Relaxed crystal structures

ZrSn2O6 (Cmmm), relaxed in r2SCAN:
{"group": "Cmmm", "cell": {"a": 20.458, "b": 6.776, "c": 3.213}, "sites": [["Zr", "4g", 0.3327, 0, 0], ["Sn", "2a", 0, 0, 0], ["Sn", "2c", 0.5, 0, 0.5], ["Sn", "4h", 0.1649, 0, 0.5], ["O", "4g", 0.1007, 0, 0], ["O", "4g", 0.2294, 0, 0], ["O", "4g", 0.4357, 0, 0], ["O", "4j", 0, 0.1941, 0.5], ["O", "8q", 0.3332, 0.1966, 0.5]]}

Zr2(BO4)(PO4) (I-4m2), relaxed in r2SCAN:
{"group": "I-4m2", "cell": {"a": 6.535, "c": 5.719}, "sites": [["Zr", "2a", 0, 0, 0], ["Zr", "2d", 0, 0.5, 0.75], ["B", "2c", 0, 0.5, 0.25], ["P", "2b", 0, 0, 0.5], ["O", "8i", 0, 0.3235, 0.0801], ["O", "8i", 0, 0.1792, 0.6692]]}

ZrSn2O6 (Cmmm), relaxed in PBEsol:
{"group": "Cmmm", "cell": {"a": 20.473, "b": 6.781, "c": 3.212}, "sites": [["Zr", "4g", 0.3327, 0, 0], ["Sn", "2a", 0, 0, 0], ["Sn", "2c", 0.5, 0, 0.5], ["Sn", "4h", 0.1652, 0, 0.5], ["O", "4g", 0.1009, 0, 0], ["O", "4g", 0.2299, 0, 0], ["O", "4g", 0.4354, 0, 0], ["O", "4j", 0, 0.1939, 0.5], ["O", "8q", 0.3331, 0.1953, 0.5]]}

ZrSn2O6 (Pmn21), relaxed in r2SCAN:
{"group": "Pmn2_1", "cell": {"a": 3.219, "b": 14.399, "c": 4.799}, "sites": [["Zr", "2a", 0, 0.9141, 0], ["Sn", "2a", 0, 0.2543, -0.0022], ["Sn", "2a", 0, 0.5819, -0.0027], ["O", "2a", 0, 0.0209, 0.3044], ["O", "2a", 0, 0.8103, 0.6919], ["O", "2a", 0, 0.3536, 0.3062], ["O", "2a", 0, 0.1515, 0.7005], ["O", "2a", 0, 0.6815, 0.3045], ["O", "2a", 0, 0.4826, 0.6883]]}
